Relaxed surfaces of Lu2In2SeTe3 (R-3m)

Miller indices refer to the conventional cell with roughly a = 8.5 Å, c = 24.0 Å. A slab's termination, or an adsorbate's site, needn't be the most stable one. Unless it was free, the lattice is the bulk crystal's, which may come from another functional.

A (0001) slab (8 In, 8 Lu, 4 Se and 12 Te atoms), relaxed in r2SCAN with the first 12 atoms held:
32
Lattice="8.5307 0 0 -4.2654 7.3878 0 0 0 31.4021" pbc="T T F"
Se 0 0 13.126
Te 4.265 0.01 13.419
Te 2.141 3.689 13.419
Te 6.39 3.689 13.419
In 2.133 1.231 15.701
In 6.398 1.231 15.701
In 0 4.925 15.701
In 4.265 4.925 15.701
Te 0 2.453 17.983
Te -2.141 6.161 17.983
Te 2.141 6.161 17.983
Se 4.265 2.463 18.276
In -1.828 3.807 8.136
In 1.828 3.807 8.136
Te 2.138 1.228 9.873
Te 6.393 1.228 9.873
Te 4.265 4.935 9.853
Se 0 4.903 10.275
Lu 4.265 2.459 11.603
Lu 0 2.409 11.656
Lu -2.161 6.193 11.69
Lu 2.161 6.193 11.69
Lu 4.265 0.035 19.731
Lu 4.265 7.385 19.734
Lu 2.173 3.686 19.753
Lu 6.358 3.686 19.753
Se 0 4.918 21.087
Te 4.265 4.96 21.52
Te 2.11 1.229 21.554
Te 6.421 1.229 21.554
In 0 3.006 23.238
In 4.265 2.538 23.46

A (0001) slab (8 In, 8 Lu, 4 Se and 12 Te atoms), relaxed in r2SCAN with the first 12 atoms held:
32
Lattice="8.5307 0 0 -4.2654 7.3878 0 0 0 29.1204" pbc="T T F"
Lu 0 2.463 11.661
Lu 4.265 2.463 11.661
Lu -2.133 6.157 11.661
Lu 2.133 6.157 11.661
Se 0 0 13.126
Te 4.265 0.01 13.419
Te 2.141 3.689 13.419
Te 6.39 3.689 13.419
In 2.133 1.231 15.701
In 6.398 1.231 15.701
In 0 4.925 15.701
In 4.265 4.925 15.701
In 0 0 7.772
In -1.756 3.912 7.858
In 1.756 3.912 7.858
In 0 6.952 7.858
Te 2.165 1.25 9.776
Te 6.366 1.25 9.776
Te 4.265 4.888 9.776
Se 0 4.925 10.157
Te 0 2.451 17.601
Te -2.143 6.162 17.601
Te 2.143 6.162 17.601
Se 4.265 2.463 17.722
Lu 4.265 0.033 19.507
Lu 2.161 3.678 19.507
Lu 6.37 3.678 19.507
Lu 0 0 19.563
Se 0 4.925 20.648
Te 2.135 1.233 21.12
Te 6.396 1.233 21.12
Te 4.265 4.923 21.12
